Relaxed point defects in YHf2N3 (P-3m1)

Each is one defect in a periodic cell, named by the atoms that it adds and removes. Nearby atoms may have rearranged, and its site needn't be the most stable one. Unless it was free, the lattice is the bulk crystal's, which may come from another functional.

Pd in place of one Y atom (Hf18N27PdY8), relaxed in r2SCAN:
54
Lattice="9.7859 0 0 -4.8929 8.4748 0 4.8929 2.8249 8.0901" pbc="T T T"
Y 3.248 0.001 0.001
Y 1.625 2.813 0.001
Y 4.898 2.828 0.01
Y 8.188 2.763 0.006
Y 3.29 5.706 0.003
Y 6.487 5.71 0.006
Y 1.694 8.471 0.003
N 4.893 0.933 1.517
N -0.001 3.756 1.513
N 3.255 3.771 1.517
N 6.53 3.77 1.513
N -1.641 6.596 1.513
N 1.632 6.592 1.514
N 1.698 0.98 1.647
N 8.07 0.957 1.602
N 4.864 6.51 1.602
Hf 9.771 1.837 2.696
Hf 1.627 4.706 2.735
Hf 8.146 4.703 2.733
Hf -0.004 7.531 2.735
Hf 3.282 7.545 2.707
Hf 6.476 7.544 2.696
Hf 3.287 1.898 2.759
Hf 6.492 1.893 2.764
Hf 4.885 4.676 2.764
N 8.156 2.83 4.049
N 11.403 2.831 4.046
N 3.245 5.646 4.049
N 6.529 5.648 4.049
N 9.781 5.647 4.047
N 1.619 8.462 4.049
N 4.878 8.466 4.017
N 8.154 8.46 4.046
N 4.884 2.82 4.082
Hf 4.891 6.616 5.335
Hf 3.283 9.402 5.335
Hf 6.494 9.399 5.331
Hf 3.283 3.741 5.388
Hf 6.488 3.746 5.389
Hf 9.786 3.763 5.359
Hf 1.629 6.591 5.363
Hf 8.152 6.594 5.359
Hf -0.012 9.447 5.388
N 4.855 4.781 6.48
N 1.675 10.289 6.48
N 8.085 10.318 6.502
N 8.159 4.711 6.575
N 11.424 4.701 6.582
N 3.252 7.527 6.581
N 6.526 7.528 6.577
N 9.783 7.542 6.582
N 4.89 10.363 6.577
Pd 5.381 3.102 8.039
Y 4.887 8.472 8.086

Pd in place of one Hf atom (Hf17N27PdY9), relaxed in r2SCAN:
54
Lattice="9.7859 0 0 -4.8929 8.4748 0 4.8929 2.8249 8.0901" pbc="T T T"
Y 1.636 2.828 0.037
Y 4.898 2.826 0.022
Y 8.16 2.828 0.038
Y 3.265 5.654 0.022
Y 6.53 5.653 0.022
Y 4.898 8.478 0.038
N 1.827 0.834 1.455
N 7.969 0.834 1.457
N 4.898 0.952 1.543
N 3.265 3.768 1.538
N 6.53 3.768 1.538
N 0.004 3.99 1.456
N -1.633 6.59 1.543
N 1.642 6.59 1.543
N 4.898 6.596 1.538
Pd 9.793 1.886 2.135
Hf 3.204 1.873 2.744
Hf 6.591 1.873 2.745
Hf 1.593 4.663 2.744
Hf 8.202 4.662 2.743
Hf 0.005 7.536 2.739
Hf 3.286 7.596 2.745
Hf 6.508 7.597 2.743
Hf 4.898 4.711 2.774
N 4.897 2.826 4.063
N 1.744 2.89 4.148
N 8.051 2.89 4.147
N 0.005 5.666 4.053
N 3.265 5.653 4.063
N 6.529 5.653 4.062
N 4.898 8.352 4.147
N -1.615 8.471 4.053
N 1.624 8.47 4.053
Hf 9.791 3.735 5.306
Hf 3.296 9.436 5.306
Hf 6.499 9.436 5.306
Hf 3.287 3.781 5.414
Hf 6.508 3.781 5.414
Hf 1.648 6.588 5.367
Hf 4.898 6.571 5.414
Hf 8.147 6.587 5.366
Hf 0.005 9.433 5.367
N 4.898 10.361 6.548
N 4.898 4.711 6.619
N 8.161 4.719 6.592
N 11.42 4.719 6.592
N 3.259 7.533 6.592
N 6.537 7.533 6.592
N 9.79 7.536 6.582
N 1.629 10.355 6.592
N 8.166 10.355 6.592
Y 8.186 2.812 8.046
Y 11.395 2.812 8.046
Y 4.897 8.508 8.046

Pd in place of one N atom (Hf18N26PdY9), relaxed in r2SCAN:
54
Lattice="9.7859 0 0 -4.8929 8.4748 0 4.8929 2.8249 8.0901" pbc="T T T"
Y 3.273 0.014 0.002
Y 6.522 0.014 0.002
Y 1.649 2.827 0.002
Y 4.897 2.827 0.002
Y 8.146 2.827 0.002
Y 3.273 5.641 0.002
Y 6.522 5.641 0.002
Y 4.898 8.477 0.063
N 1.673 0.966 1.491
N 4.897 0.955 1.522
N 8.122 0.966 1.491
N 0.005 3.818 1.474
N 3.276 3.764 1.522
N 6.519 3.764 1.522
N -1.584 6.57 1.474
N 1.594 6.57 1.474
N 4.898 6.551 1.491
Hf 9.79 2.057 2.646
Hf 3.118 7.45 2.646
Hf 6.677 7.45 2.646
Hf 3.239 1.87 2.741
Hf 6.557 1.87 2.741
Hf 1.654 4.701 2.742
Hf 4.898 4.743 2.741
Hf 8.142 4.7 2.742
Hf 0.005 7.556 2.742
N 4.898 2.828 4.045
N 1.657 2.865 4.047
N 8.138 2.865 4.047
N 3.245 5.615 4.047
N 6.55 5.615 4.047
N 0.005 5.652 4.049
N -1.583 8.477 4.047
N 1.592 8.477 4.047
Pd 4.898 8.477 4.047
Hf 9.791 3.737 5.352
Hf 3.249 3.78 5.352
Hf 6.546 3.779 5.351
Hf 4.898 6.423 5.447
Hf 1.664 6.61 5.352
Hf 8.131 6.61 5.352
Hf 0.005 9.398 5.352
Hf 3.118 9.505 5.447
Hf 6.677 9.505 5.448
N 4.898 4.662 6.619
N 8.169 4.716 6.571
N 11.412 4.716 6.572
N 3.229 7.514 6.602
N 6.566 7.514 6.602
N 9.79 7.525 6.572
N 1.593 10.385 6.619
N 4.898 10.404 6.602
N 8.202 10.385 6.619
Y 4.897 8.477 8.03
